Relaxed point defects in Fe3Sn (P63/mmc)

Each is one defect in a periodic cell, named by the atoms that it adds and removes. Nearby atoms may have rearranged, and its site needn't be the most stable one. Unless it was free, the lattice is the bulk crystal's, which may come from another functional.

One interstitial H atom (Fe12HSn4, net moment 31.8 μB), relaxed in r2SCAN with the lattice free:
17
Lattice="2.7467 4.7574 0 2.7467 -4.7574 0 0 0 -8.7377" pbc="T T T"
Sn 2.757 -1.601 -7.654
Fe 1.282 0.719 -7.68
Fe 4.232 0.719 -7.68
Fe 2.757 3.274 -7.68
H 0.01 -0.015 -6.559
Sn 2.757 1.57 -5.465
Fe 2.757 -3.305 -5.438
Fe 1.282 -0.749 -5.438
Fe 4.232 -0.749 -5.438
Sn 2.757 -1.601 -3.257
Fe 1.244 0.697 -3.285
Fe 4.271 0.697 -3.285
Fe 2.757 3.318 -3.285
Fe 2.757 -3.349 -1.096
Fe 1.244 -0.727 -1.096
Fe 4.271 -0.727 -1.096
Sn 2.757 1.57 -1.123

One interstitial N atom (Fe48NSn16, net moment 127.2 μB), relaxed in r2SCAN with the lattice free:
65
Lattice="0 0 -8.6729 -5.5102 -9.544 0 -5.5102 9.544 0" pbc="T T T"
Fe -9.668 0.803 -7.682
Fe -1.348 0.803 -7.682
Fe -5.508 8.009 -7.682
Sn -5.508 -6.307 -7.619
Fe -7.038 -4.041 -7.611
Fe -3.978 -4.041 -7.611
Sn -8.235 -1.583 -7.619
Sn -2.781 -1.583 -7.619
Fe -5.508 -1.391 -7.611
Fe -6.755 0.744 -7.627
Fe -4.261 0.744 -7.627
Sn -5.508 3.205 -7.613
Fe -8.262 3.355 -7.627
Fe -2.754 3.355 -7.627
Fe -7.015 5.515 -7.627
Fe -4.001 5.515 -7.627
N -5.508 -9.52 -6.533
Sn -5.508 -3.158 -5.453
Fe -5.508 1.438 -5.456
Fe -7.038 4.088 -5.456
Fe -3.978 4.088 -5.456
Fe -5.508 -7.962 -5.384
Fe -7.015 -5.468 -5.439
Fe -4.001 -5.468 -5.439
Fe -8.262 -3.308 -5.439
Fe -2.754 -3.308 -5.439
Fe -9.668 -0.756 -5.384
Fe -1.348 -0.756 -5.384
Fe -6.755 -0.697 -5.439
Fe -4.261 -0.697 -5.439
Sn -8.235 1.63 -5.447
Sn -2.781 1.63 -5.447
Sn -5.508 6.354 -5.447
Fe -7.002 -4.02 -3.274
Fe -4.014 -4.02 -3.274
Fe -5.508 -1.433 -3.274
Fe -9.778 0.739 -3.298
Fe -6.739 0.731 -3.284
Fe -4.277 0.731 -3.284
Fe -1.238 0.739 -3.298
Sn -5.508 3.205 -3.299
Fe -8.266 3.375 -3.284
Fe -2.75 3.375 -3.284
Fe -7.035 5.508 -3.284
Fe -3.981 5.508 -3.284
Fe -5.508 8.136 -3.298
Sn -5.508 -6.327 -3.249
Sn -8.253 -1.573 -3.249
Sn -2.763 -1.573 -3.249
Fe -5.508 -8.089 -1.096
Fe -7.035 -5.461 -1.11
Fe -3.981 -5.461 -1.11
Fe -8.266 -3.328 -1.11
Fe -2.75 -3.328 -1.11
Sn -5.508 -3.158 -1.095
Fe -9.778 -0.692 -1.096
Fe -6.739 -0.684 -1.11
Fe -4.277 -0.684 -1.11
Fe -1.238 -0.692 -1.096
Fe -5.508 1.48 -1.12
Sn -8.253 1.62 -1.145
Sn -2.763 1.62 -1.145
Fe -7.002 4.067 -1.12
Fe -4.014 4.067 -1.12
Sn -5.508 6.374 -1.145

One interstitial C atom (CFe48Sn16, net moment 126.2 μB), relaxed in r2SCAN with the lattice free:
65
Lattice="0 0 -8.6727 -5.5078 -9.5398 0 -5.5078 9.5398 0" pbc="T T T"
Fe -9.67 0.799 -7.682
Fe -1.341 0.799 -7.682
Fe -5.506 8.012 -7.682
Sn -5.506 -6.319 -7.603
Fe -7.023 -4.033 -7.61
Fe -3.988 -4.033 -7.61
Sn -8.244 -1.575 -7.603
Sn -2.767 -1.575 -7.603
Fe -5.506 -1.404 -7.61
Fe -6.746 0.739 -7.628
Fe -4.265 0.739 -7.628
Sn -5.506 3.203 -7.624
Fe -8.26 3.361 -7.628
Fe -2.751 3.361 -7.628
Fe -7.02 5.51 -7.628
Fe -3.991 5.51 -7.628
C -5.506 -9.516 -6.533
Fe -5.506 1.451 -5.456
Sn -8.244 1.622 -5.464
Sn -2.767 1.622 -5.464
Fe -7.023 4.08 -5.456
Fe -3.988 4.08 -5.456
Sn -5.506 6.366 -5.464
Fe -5.506 -7.965 -5.385
Fe -7.02 -5.463 -5.438
Fe -3.991 -5.463 -5.438
Fe -8.26 -3.315 -5.438
Fe -2.751 -3.315 -5.438
Sn -5.506 -3.156 -5.442
Fe -9.67 -0.752 -5.385
Fe -1.341 -0.752 -5.385
Fe -6.746 -0.692 -5.438
Fe -4.265 -0.692 -5.438
Fe -7.008 -4.024 -3.266
Fe -4.003 -4.024 -3.266
Fe -5.506 -1.422 -3.266
Fe -9.773 0.739 -3.299
Fe -6.742 0.734 -3.29
Fe -4.269 0.734 -3.29
Fe -1.238 0.739 -3.299
Sn -5.506 3.203 -3.296
Fe -8.262 3.367 -3.29
Fe -2.749 3.367 -3.29
Fe -7.026 5.509 -3.29
Fe -3.985 5.509 -3.29
Fe -5.506 8.131 -3.299
Sn -5.506 -6.325 -3.249
Sn -8.25 -1.572 -3.249
Sn -2.761 -1.572 -3.249
Fe -5.506 -8.084 -1.095
Fe -7.026 -5.462 -1.104
Fe -3.985 -5.462 -1.104
Fe -8.262 -3.321 -1.104
Fe -2.749 -3.321 -1.104
Sn -5.506 -3.156 -1.098
Fe -9.773 -0.693 -1.095
Fe -6.742 -0.687 -1.104
Fe -4.269 -0.687 -1.104
Fe -1.238 -0.693 -1.095
Fe -5.506 1.469 -1.127
Sn -8.25 1.619 -1.144
Sn -2.761 1.619 -1.144
Fe -7.008 4.071 -1.127
Fe -4.003 4.071 -1.127
Sn -5.506 6.372 -1.144
